Relaxed surfaces of Nb5Si3 (P63/mcm)

Miller indices refer to the conventional cell with roughly a = 7.6 Å, c = 5.3 Å. A slab's termination, or an adsorbate's site, needn't be the most stable one. Unless it was free, the lattice is the bulk crystal's, which may come from another functional.

A (0001) slab (40 Nb and 24 Si atoms), relaxed in r2SCAN:
64
Lattice="7.5568 0 0 0 13.0887 0 0 0 25.2791" pbc="T T F"
Nb 7.536 4.384 7.501
Nb 7.536 8.705 7.501
Si 1.487 2.637 8.605
Si 5.266 3.974 8.611
Si 0.785 6.544 8.629
Si 5.266 9.115 8.611
Si 1.487 10.451 8.605
Si 4.55 0 8.686
Nb 6.598 1.646 8.859
Nb 5.665 6.544 8.907
Nb 6.598 11.442 8.859
Nb 2.887 5.007 8.993
Nb 2.887 8.082 8.993
Nb 1.485 0 9.096
Nb 3.757 2.202 9.827
Nb 3.757 10.887 9.827
Nb 7.545 4.401 10.063
Nb 7.545 8.688 10.063
Nb 5.841 0 11.16
Si 3.049 0 11.259
Nb 0.967 1.658 11.333
Si 6.061 2.599 11.323
Nb 4.702 4.897 11.273
Nb 4.702 8.192 11.273
Si 6.061 10.489 11.323
Nb 0.967 11.431 11.333
Si 2.274 3.958 11.374
Nb 1.816 6.544 11.428
Si 2.274 9.13 11.374
Si 6.711 6.544 11.454
Nb 3.799 2.182 12.564
Nb 3.799 10.907 12.564
Nb 7.536 4.363 12.715
Nb 7.536 8.726 12.715
Si 4.624 0 13.825
Nb 1.962 0 13.851
Si 1.505 2.586 13.905
Nb 2.811 4.887 13.946
Nb 2.811 8.202 13.946
Si 1.505 10.503 13.905
Nb 6.633 1.648 14.007
Si 5.274 3.945 13.956
Si 0.73 6.544 14.02
Si 5.274 9.144 13.956
Nb 6.633 11.441 14.007
Nb 5.494 6.544 14.119
Nb 3.79 2.143 15.216
Nb 3.79 10.945 15.216
Nb 0.022 4.342 15.452
Nb 0.022 8.746 15.452
Nb 2.293 6.544 16.183
Nb 0.892 1.537 16.286
Nb 0.892 11.551 16.286
Nb 5.67 0 16.372
Nb 4.737 4.898 16.42
Nb 4.737 8.191 16.42
Si 6.785 6.544 16.593
Si 2.993 0 16.65
Si 6.069 2.571 16.668
Si 2.292 3.907 16.674
Si 2.292 9.182 16.674
Si 6.069 10.518 16.668
Nb 3.8 2.161 17.779
Nb 3.8 10.928 17.779

A (0001) slab (20 Nb and 12 Si atoms), relaxed in r2SCAN with the first 16 atoms held:
32
Lattice="7.5568 0 0 -3.7784 6.5444 0 0 0 23.9667" pbc="T T F"
Nb 1.894 0 10.015
Si 4.587 0 10.015
Nb -0.947 1.64 10.015
Si 1.485 2.572 10.015
Si -2.293 3.972 10.015
Nb 2.831 4.904 10.015
Nb 3.778 2.181 11.327
Nb 0 4.363 11.327
Si 2.97 0 12.64
Nb 5.663 0 12.64
Nb 0.947 1.64 12.64
Si -1.485 2.572 12.64
Si 2.293 3.972 12.64
Nb -2.831 4.904 12.64
Nb 3.778 2.181 13.952
Nb 0 4.363 13.952
Si 3.007 0 7.448
Si -1.504 2.604 7.448
Si 2.275 3.94 7.448
Nb 5.862 0 7.683
Nb 0.847 1.468 7.683
Nb -2.931 5.077 7.683
Nb 3.778 2.181 8.58
Nb 0 4.363 8.58
Nb 1.878 0 15.075
Nb -0.939 1.626 15.075
Nb 2.839 4.918 15.075
Si 4.587 0 15.402
Si 1.485 2.572 15.402
Si -2.294 3.973 15.402
Nb 3.778 2.181 16.504
Nb 0 4.363 16.504

A (10-12) slab (50 Nb and 30 Si atoms), relaxed in r2SCAN:
80
Lattice="7.5568 0 0 0 14.1022 0 0 0 26.4396" pbc="T T F"
Si 6.051 3.87 7.628
Si 5.284 10.921 7.628
Nb 0.262 5.761 7.991
Nb 3.516 12.812 7.991
Si 2.945 1.316 8.198
Si 0.834 8.367 8.198
Nb 0.704 2.706 8.386
Nb 3.074 9.757 8.386
Nb 5.631 1.454 8.564
Nb 5.704 8.505 8.564
Nb 3.671 3.804 8.692
Nb 0.107 10.855 8.692
Si 5.291 5.929 8.902
Si 6.044 12.98 8.902
Nb 2.867 6.989 9.123
Nb 0.912 14.04 9.123
Si 1.515 4.779 9.959
Si 2.263 11.83 9.959
Nb 6.596 3.962 10.332
Nb 7.516 6.893 10.348
Nb 4.739 11.013 10.332
Nb 3.819 13.944 10.348
Si 4.56 2.432 10.815
Si 6.775 9.483 10.815
Nb 1.931 2.369 10.853
Nb 1.847 9.42 10.853
Nb 3.833 4.954 11.148
Nb 7.502 12.005 11.148
Nb 6.646 0.892 11.227
Nb 4.689 7.944 11.227
Si 2.258 7.023 11.765
Si 1.52 14.074 11.765
Si 6.072 5.836 12.33
Si 5.263 12.887 12.33
Nb 0.93 4.913 12.735
Nb 2.848 11.964 12.735
Nb 3.779 0.905 12.812
Nb 0 7.956 12.812
Si 2.999 3.42 13.22
Nb 5.659 3.42 13.22
Si 0.779 10.471 13.22
Nb 5.677 10.471 13.22
Nb 3.779 5.935 13.627
Nb 0 12.986 13.627
Nb 0.93 1.926 13.705
Nb 2.848 8.978 13.705
Si 6.072 1.004 14.11
Si 5.263 8.055 14.11
Si 1.52 6.868 14.675
Si 2.258 13.919 14.675
Nb 6.646 5.947 15.213
Nb 4.689 12.998 15.213
Nb 3.833 1.885 15.292
Nb 7.502 8.936 15.292
Si 4.56 4.408 15.624
Nb 1.931 4.47 15.586
Nb 1.847 11.521 15.586
Si 6.775 11.459 15.624
Nb 6.596 2.878 16.108
Nb 3.819 6.998 16.092
Nb 4.739 9.929 16.108
Nb 7.516 14.049 16.092
Si 1.515 2.061 16.481
Si 2.263 9.112 16.481
Nb 0.912 6.902 17.316
Nb 2.867 13.953 17.316
Si 5.291 0.91 17.538
Si 6.044 7.961 17.538
Nb 3.671 3.036 17.748
Nb 0.107 10.087 17.748
Nb 5.631 5.385 17.876
Nb 5.704 12.437 17.876
Nb 0.704 4.133 18.054
Nb 3.074 11.185 18.054
Si 2.945 5.524 18.241
Si 0.834 12.575 18.241
Nb 0.262 1.079 18.449
Nb 3.516 8.13 18.449
Si 6.051 2.97 18.812
Si 5.284 10.021 18.812

A (11-22) slab (50 Nb and 30 Si atoms), relaxed in r2SCAN:
80
Lattice="9.2012 0 0 0 13.0887 0 0 0 24.6361" pbc="T T F"
Si 6.243 0 7.683
Si 5.53 3.975 7.73
Si 5.53 9.114 7.73
Nb 1.565 1.514 7.816
Nb 1.565 11.574 7.816
Nb 7.479 2.285 7.982
Nb 2.963 4.418 8.034
Nb 2.963 8.67 8.034
Nb 7.479 10.803 7.982
Si 0.378 3.935 8.112
Si 0.378 9.153 8.112
Nb 5.341 6.544 8.258
Si 8.746 0 8.379
Nb 4.511 1.655 8.681
Nb 0.548 6.544 8.679
Nb 4.511 11.434 8.681
Nb 7.505 4.894 9.513
Nb 7.505 8.195 9.513
Si 3.059 6.544 9.572
Si 2.519 2.622 9.986
Si 2.519 10.467 9.986
Nb 2.178 0 10.131
Nb 9.075 2.132 10.109
Nb 9.075 10.957 10.109
Nb 4.464 4.399 10.169
Nb 4.464 8.69 10.169
Nb 6.802 0 10.347
Si 6.473 2.584 10.398
Si 6.473 10.505 10.398
Nb 1.41 4.897 10.738
Nb 1.41 8.192 10.738
Si 5.902 6.544 10.864
Si 9.19 0 11.708
Nb 4.438 1.655 11.74
Nb 4.438 11.434 11.74
Si 8.592 3.956 12.036
Si 8.592 9.133 12.036
Nb 8.335 6.544 12.192
Nb 1.389 2.194 12.318
Nb 5.99 4.345 12.318
Nb 5.99 8.743 12.318
Nb 1.389 10.895 12.318
Nb 3.645 6.544 12.444
Si 3.388 3.956 12.6
Si 3.388 9.133 12.6
Si 2.79 0 12.928
Nb 7.542 1.655 12.896
Nb 7.542 11.434 12.896
Si 6.078 6.544 13.772
Nb 1.369 4.897 13.898
Nb 1.369 8.192 13.898
Si 5.507 2.584 14.238
Si 5.507 10.505 14.238
Nb 5.178 0 14.289
Nb 0.6 0 14.505
Nb 2.905 2.132 14.527
Nb 7.517 4.399 14.467
Nb 7.517 8.69 14.467
Nb 2.905 10.957 14.527
Si 0.26 2.622 14.65
Si 0.26 10.467 14.65
Nb 4.475 4.894 15.123
Si 8.921 6.544 15.064
Nb 4.475 8.195 15.123
Nb 7.469 1.655 15.955
Nb 2.231 6.544 15.957
Nb 7.469 11.434 15.955
Si 3.234 0 16.257
Nb 6.639 6.544 16.378
Si 2.4 3.935 16.524
Si 2.4 9.153 16.524
Nb 9.017 4.418 16.603
Nb 9.017 8.67 16.603
Nb 4.501 2.285 16.654
Nb 4.501 10.803 16.654
Nb 1.214 1.514 16.82
Nb 1.214 11.574 16.82
Si 6.45 3.975 16.906
Si 6.45 9.114 16.906
Si 5.737 0 16.953

A (10-11) slab (30 Nb and 18 Si atoms), relaxed in r2SCAN:
48
Lattice="7.5568 0 0 3.7784 8.3897 0 0 0 27.07" pbc="T T F"
Si 5.97 0.32 8.128
Nb 6.883 5.33 8.158
Nb 3.703 6.55 8.173
Si 4.545 4.065 8.275
Nb 3.831 1.498 8.695
Nb 9.432 4.224 8.741
Si 6.006 7.778 8.884
Nb 6.539 2.82 9.466
Nb 8.382 6.99 9.775
Si 1.446 2.005 9.884
Nb 3.738 8.229 10.153
Nb 5.626 5.706 10.497
Si 2.984 5.785 10.576
Nb 3.723 3.186 10.756
Si 5.216 1.052 10.971
Nb 8.446 4.432 11.351
Nb 2.76 0.31 11.477
Si 6.017 3.671 12.064
Nb 7.553 1.532 12.158
Si 4.568 7.393 12.546
Nb 9.451 7.412 12.537
Si 2.277 2.651 12.935
Nb 3.777 4.822 12.873
Nb 6.649 6.122 13.444
Nb 4.686 1.913 13.626
Si 9.058 5.383 14.135
Nb 7.558 3.212 14.197
Nb 1.884 0.623 14.533
Si 6.767 0.642 14.524
Nb 3.782 6.502 14.912
Si 5.318 4.364 15.005
Nb 8.575 7.724 15.593
Nb 2.889 3.602 15.719
Si 6.119 6.982 16.099
Nb 7.612 4.848 16.314
Si 8.351 2.249 16.494
Nb 5.709 2.328 16.573
Nb 3.818 8.195 16.917
Si 9.889 6.029 17.186
Nb 2.953 1.044 17.295
Nb 4.796 5.214 17.604
Si 5.329 0.257 18.186
Nb 1.903 3.81 18.329
Nb 7.504 6.536 18.375
Si 6.79 3.969 18.795
Nb 7.632 1.484 18.897
Nb 4.453 2.704 18.912
Si 5.365 7.714 18.942
